Relaxed crystal structures

ZnSbO2Cl (P21/m), relaxed in HSE06+D3:
{"group": "P2_1/m", "cell": {"a": 5.664, "b": 3.923, "c": 7.156, "beta": 82.83}, "sites": [["Zn", "2e", 0.1304, 0.25, 0.108], ["Sb", "2e", 0.2014, 0.25, 0.6018], ["O", "2e", 0.0056, 0.25, 0.855], ["O", "2e", 0.9526, 0.25, 0.405], ["Cl", "2e", 0.5057, 0.25, 0.1818]]}

BiZnO2Cl (P21/m), relaxed in HSE06+D3:
{"group": "P2_1/m", "cell": {"a": 6.005, "b": 4.085, "c": 7.108, "beta": 88.61}, "sites": [["Zn", "2e", 0.101, 0.25, 0.1263], ["Bi", "2e", 0.2065, 0.25, 0.6152], ["O", "2e", 0.0077, 0.25, 0.8622], ["O", "2e", 0.9506, 0.25, 0.3933], ["Cl", "2e", 0.4702, 0.25, 0.2018]]}

ZnAsO2Cl (P21), relaxed in HSE06+D3:
{"group": "P2_1", "cell": {"a": 5.788, "b": 4.776, "c": 6.16, "beta": 93.93}, "sites": [["Zn", "2a", 0.1409, 0.28, 0.1358], ["As", "2a", 0.1705, 0.2802, 0.634], ["O", "2a", 0.0174, 0.408, 0.8499], ["O", "2a", 1.0279, 0.4669, 0.4042], ["Cl", "2a", 0.517, 0.2549, 0.216]]}

BiZnO2Cl (P21), relaxed in HSE06+D3:
{"group": "P2_1", "cell": {"a": 5.829, "b": 5.25, "c": 6.419, "beta": 101.27}, "sites": [["Zn", "2a", 0.0801, 0.28, 0.1404], ["Bi", "2a", 0.2182, 0.278, 0.6586], ["O", "2a", 0.0214, 0.4298, 0.8638], ["O", "2a", 0.0209, 0.4589, 0.3893], ["Cl", "2a", 0.4902, 0.2512, 0.2255]]}

ZnSbO2F (P21), relaxed in HSE06+D3:
{"group": "P2_1", "cell": {"a": 4.468, "b": 4.739, "c": 7.256, "beta": 88.86}, "sites": [["Zn", "2a", 0.2347, 0, -0.0093], ["Sb", "2a", 0.6868, -0.0324, 0.3277], ["O", "2a", 0.5274, 0.2125, 0.1396], ["O", "2a", 0.9645, 0.7877, 0.1561], ["F", "2a", -0.0289, 0.2571, 0.3969]]}

ZnAsO2Br (P1), relaxed in HSE06+D3:
{"group": "P1", "cell": {"a": 5.422, "b": 4.629, "c": 7.47, "alpha": 87.07, "beta": 86.4, "gamma": 94.17}, "sites": [["Zn", "1a", 0, 0, 0], ["Zn", "1a", 0.504, 0.5062, -0.0007], ["As", "1a", 0.2637, 0.2304, 0.3598], ["As", "1a", 0.6676, 0.7656, 0.3661], ["O", "1a", 0.2393, 0.2363, 0.1256], ["O", "1a", 0.7443, 0.7395, 0.1334], ["O", "1a", 0.3552, 0.6106, 0.3583], ["O", "1a", 0.5781, 0.1312, 0.358], ["Br", "1a", 0.2696, 0.7701, 0.7895], ["Br", "1a", 0.7715, 0.2712, 0.7896]]}

ZnAsO2F (P1), relaxed in HSE06+D3:
{"group": "P1", "cell": {"a": 4.963, "b": 4.52, "c": 6.625, "alpha": 81.1, "beta": 102.03, "gamma": 88.65}, "sites": [["Zn", "1a", 0, 0, 0], ["Zn", "1a", 0.4985, 0.507, -0.0008], ["As", "1a", 0.3882, 0.1834, 0.4194], ["As", "1a", 0.8282, 0.6722, 0.4246], ["O", "1a", 0.288, 0.2183, 0.1439], ["O", "1a", 0.7993, 0.7122, 0.1494], ["O", "1a", 0.4789, 0.5662, 0.4116], ["O", "1a", 0.7399, 0.0525, 0.4407], ["F", "1a", 0.2059, 0.7922, 0.8402], ["F", "1a", 0.703, 0.2877, 0.8432]]}

CdAsO2Cl (P1), relaxed in HSE06+D3:
{"group": "P1", "cell": {"a": 5.967, "b": 4.131, "c": 7.169, "alpha": 89.36, "beta": 91.18, "gamma": 90.43}, "sites": [["Cd", "1a", 0, 0, 0], ["Cd", "1a", 0.5002, 0.501, -0.0063], ["As", "1a", 0.2158, 0.5205, 0.3647], ["As", "1a", 0.6023, 0.0203, 0.3673], ["O", "1a", 0.1484, 0.4911, 0.1259], ["O", "1a", 0.67, 0.9915, 0.1311], ["O", "1a", 0.3021, 0.9398, 0.3429], ["O", "1a", 0.5159, 0.4422, 0.3422], ["Cl", "1a", 0.8294, 0.5037, 0.7813], ["Cl", "1a", 0.3316, 0.005, 0.7886]]}

CdAsO2F (P1), relaxed in HSE06+D3:
{"group": "P1", "cell": {"a": 5.718, "b": 4.019, "c": 6.501, "alpha": 81.78, "beta": 83.81, "gamma": 91.34}, "sites": [["Cd", "1a", 0, 0, 0], ["Cd", "1a", 0.5015, 0.5039, -0.0013], ["As", "1a", 0.1499, 0.421, 0.4246], ["As", "1a", 0.5563, -0.065, 0.4241], ["O", "1a", 0.1299, 0.4637, 0.1534], ["O", "1a", 0.6415, 0.9689, 0.1528], ["O", "1a", 0.2419, 0.8565, 0.4216], ["O", "1a", 0.4684, 0.3697, 0.4033], ["F", "1a", 0.8524, 0.5603, 0.838], ["F", "1a", 0.3524, 0.0552, 0.8395]]}

CdAsO2Br (P1), relaxed in HSE06+D3:
{"group": "P1", "cell": {"a": 6.133, "b": 4.185, "c": 7.34, "alpha": 89.68, "beta": 91.78, "gamma": 90.61}, "sites": [["Cd", "1a", 0, 0, 0], ["Cd", "1a", 0.5005, 0.5038, -0.0127], ["As", "1a", 0.2279, 0.5228, 0.3483], ["As", "1a", 0.6032, 0.0239, 0.3493], ["O", "1a", 0.1487, 0.4886, 0.1184], ["O", "1a", 0.6756, 0.9864, 0.1222], ["O", "1a", 0.3117, 0.9358, 0.3225], ["O", "1a", 0.5181, 0.4387, 0.3181], ["Br", "1a", 0.8295, 0.5017, 0.7629], ["Br", "1a", 0.328, 0.0038, 0.7726]]}

CdAsO2Cl (P21), relaxed in HSE06+D3:
{"group": "P2_1", "cell": {"a": 6.026, "b": 4.072, "c": 6.978, "beta": 76.63}, "sites": [["Cd", "2a", 0.197, 0.25, 0.0655], ["As", "2a", 0.148, 0.2093, 0.5896], ["O", "2a", 0.9783, 0.2491, 0.8341], ["O", "2a", 0.9461, 0.2886, 0.4319], ["Cl", "2a", 0.4427, 0.7474, 0.8122]]}

CdAsO2Cl (P1), relaxed in HSE06+D3:
{"group": "P1", "cell": {"a": 5.981, "b": 4.13, "c": 7.474, "alpha": 74.54, "beta": 82.44, "gamma": 90.62}, "sites": [["Cd", "1a", 0, 0, 0], ["Cd", "1a", 0.5011, 0.5058, -0.0092], ["As", "1a", 0.1515, 0.3457, 0.3684], ["As", "1a", 0.5379, 0.8511, 0.365], ["O", "1a", 0.1243, 0.4347, 0.1288], ["O", "1a", 0.6442, 0.9273, 0.1267], ["O", "1a", 0.2407, 0.7728, 0.3548], ["O", "1a", 0.4566, 0.2855, 0.3335], ["Cl", "1a", 0.873, 0.6061, 0.7806], ["Cl", "1a", 0.3702, 0.1077, 0.785]]}
